Relaxed structures: P6/mmm YbSi2(11-20) on Pm-3m MgAu(111)

2 cells of YbSi2(11-20) on 3 of MgAu(111), with [1-10-1] along [1-21]; the film is strained by −0.3% and −4.9% in the plane and +2.1% along its normal. The learned potential PET-MAD placed the film on the substrate, for up to three pairs of terminations. DFT then relaxed up to 6 Å on each side of the interface, with the rest of the substrate held and the rest of the film rigid, and the same atoms of each slab alone.

The interface (21 Au, 21 Mg, 24 Si and 12 Yb atoms), relaxed in r2SCAN+rVV10:
78
Lattice="0 7.969 0 -6.9013 -3.9845 0 0 0 38.4" pbc="T T F"
Mg -2.301 -1.329 7.057
Mg -4.601 2.656 7.057
Mg -0.001 2.656 7.057
Au -6.899 1.327 7.92
Au -2.298 1.327 7.92
Au -4.599 5.312 7.92
Mg -4.601 0 8.808
Mg -0.001 0 8.808
Mg -2.301 3.984 8.808
Au -2.302 -1.33 9.849
Au -4.602 2.655 9.849
Au -0.002 2.655 9.849
Mg -6.9 1.327 10.73
Mg -2.299 1.327 10.73
Mg -4.6 5.312 10.73
Au -4.602 -0.001 11.662
Au -0.001 -0.001 11.662
Au -2.302 3.983 11.662
Mg -2.3 -1.328 12.623
Mg -4.601 2.656 12.623
Mg 0 2.656 12.623
Au -4.601 -2.656 13.562
Au -2.3 1.328 13.562
Au 0 5.313 13.562
Mg -4.597 -0.003 14.455
Mg -0.013 0.01 14.58
Mg -2.317 3.989 14.58
Au -2.321 -1.317 15.459
Au -6.883 -1.231 15.46
Au -4.678 2.589 15.461
Mg -2.264 1.379 16.313
Mg -4.627 5.252 16.312
Mg -0.09 5.362 16.532
Au -4.564 -0.024 17.191
Au -6.897 -3.962 17.578
Au -2.321 3.965 17.579
Mg -6.801 -1.165 18.321
Mg -4.695 2.483 18.322
Mg -2.39 -1.28 18.388
Au -2.158 1.368 18.954
Au -4.569 5.165 18.953
Au -0.293 5.479 19.477
Yb -6.736 -3.389 20.902
Yb -2.735 3.543 20.897
Si -4.195 -1.609 21.018
Si -3.013 0.452 21.018
Si -6.526 -0.325 21.053
Si -5.285 1.823 21.054
Si -1.869 0.989 22.999
Si -5.328 3.077 23.032
Si -0.735 3.065 23.03
Si -4.097 5.097 22.999
Yb -1.249 6.026 23.134
Yb -4.751 0.078 23.323
Yb -6.46 -2.922 25.042
Yb -3.008 3.057 25.043
Si -3.585 -1.938 25.076
Si -2.423 0.074 25.075
Si -5.885 2.073 25.079
Si -0.146 4.044 25.08
Yb -4.732 0.068 27.079
Si -1.864 1.05 27.084
Si -5.314 3.042 27.084
Si -0.699 3.066 27.086
Si -4.149 5.058 27.086
Yb -1.282 6.045 27.079
Yb -6.457 -2.922 29.132
Yb -3.006 3.054 29.132
Si -3.595 -1.938 29.153
Si -2.427 0.083 29.151
Si -5.877 2.076 29.151
Si -0.144 4.038 29.153
Yb -4.73 0.068 31.247
Si -1.863 1.052 31.209
Si -5.313 3.045 31.209
Si -0.698 3.07 31.209
Si -4.148 5.062 31.209
Yb -1.279 6.045 31.247

The strained slab of P6/mmm YbSi2(11-20) alone (24 Si and 12 Yb atoms), relaxed in r2SCAN+rVV10:
36
Lattice="0 7.969 0 -6.9013 -3.9845 0 0 0 24" pbc="T T F"
Si -3.604 -1.954 6.923
Si -2.42 0.095 6.922
Si -5.871 2.087 6.922
Si -0.153 4.022 6.923
Yb -6.463 -2.922 7.088
Yb -3.012 3.054 7.087
Yb -4.738 0.066 9.026
Si -1.878 1.035 8.988
Si -5.328 3.027 8.988
Si -0.696 3.081 8.989
Si -4.146 5.074 8.989
Yb -1.287 6.042 9.026
Yb -6.463 -2.923 11.02
Si -3.593 -1.933 11.021
Si -2.433 0.072 11.019
Si -5.884 2.064 11.019
Yb -3.012 3.054 11.02
Si -0.142 4.043 11.021
Yb -4.737 0.067 13.015
Si -1.869 1.049 13.02
Si -5.32 3.041 13.02
Si -0.704 3.064 13.022
Si -4.155 5.057 13.022
Yb -1.287 6.043 13.015
Yb -6.462 -2.924 15.069
Si -3.6 -1.939 15.089
Si -2.432 0.082 15.088
Si -5.883 2.074 15.088
Yb -3.011 3.053 15.069
Si -0.149 4.037 15.089
Si -1.868 1.051 17.145
Si -5.318 3.043 17.145
Si -0.703 3.068 17.145
Si -4.154 5.061 17.145
Yb -4.735 0.067 17.183
Yb -1.284 6.044 17.183

The interface (21 Au, 21 Mg, 24 Si and 12 Yb atoms), relaxed in r2SCAN+rVV10:
78
Lattice="0 7.969 0 -6.9013 -3.9845 0 0 0 38.4" pbc="T T F"
Au -6.9 1.326 7.15
Au -2.299 1.326 7.15
Au -4.6 5.311 7.15
Mg -4.6 -0.001 7.766
Mg -6.9 3.984 7.766
Mg -2.299 3.984 7.766
Au -2.3 -1.328 8.622
Au -4.6 2.657 8.622
Au 0.001 2.657 8.622
Mg -4.601 -2.656 9.755
Mg -2.3 1.328 9.755
Mg 0 5.313 9.755
Au -4.601 -0.001 10.63
Au 0 -0.001 10.63
Au -2.3 3.984 10.63
Mg -6.9 -1.328 11.528
Mg -2.3 -1.328 11.528
Mg -4.6 2.656 11.528
Au -4.601 -2.656 12.502
Au -2.3 1.328 12.502
Au 0 5.313 12.502
Mg -4.601 0 13.441
Mg 0 0 13.441
Mg -2.3 3.984 13.441
Au -2.301 6.64 14.365
Au -6.878 -1.422 14.473
Au -4.508 2.681 14.471
Mg -6.83 1.286 15.157
Mg -4.58 -2.625 15.485
Mg -2.319 1.29 15.485
Au -6.895 3.877 16.148
Au -2.206 4.029 16.148
Au -4.657 0.028 16.48
Mg -2.418 -1.264 17.22
Mg -0.025 2.472 17.36
Mg -4.457 2.762 17.359
Au -6.881 1.311 17.766
Au -4.698 -2.639 18.634
Au -2.369 1.395 18.635
Mg -2.123 4.21 18.837
Mg -0.109 7.694 18.836
Mg -4.958 0.2 19.408
Si -3.675 -1.927 20.836
Si -2.475 0.148 20.835
Si -6.22 2.299 21.007
Si -0.507 4.223 21.007
Yb -6.657 -2.581 21.231
Yb -3.401 3.058 21.23
Yb -5.017 0.23 23.042
Si -2.155 1.15 22.976
Si -4.382 5.261 22.976
Si -5.618 3.249 23.069
Si -1.031 3.226 23.069
Yb -1.542 6.193 23.1
Yb -6.732 -2.754 25.044
Si -2.694 0.227 25.049
Yb -3.291 3.207 25.044
Si -3.854 -1.782 25.05
Si -6.151 2.22 25.065
Si -0.407 4.2 25.067
Yb -5.007 0.225 27.06
Si -2.139 1.208 27.065
Si -5.59 3.2 27.065
Si -0.974 3.223 27.067
Si -4.425 5.215 27.067
Yb -1.557 6.202 27.06
Yb -6.732 -2.765 29.114
Si -3.87 -1.781 29.134
Si -2.702 0.241 29.133
Si -6.153 2.233 29.133
Yb -3.281 3.212 29.114
Si -0.419 4.196 29.134
Yb -5.005 0.226 31.228
Si -2.138 1.21 31.19
Si -5.588 3.202 31.19
Si -0.973 3.227 31.19
Si -4.423 5.219 31.19
Yb -1.554 6.203 31.228
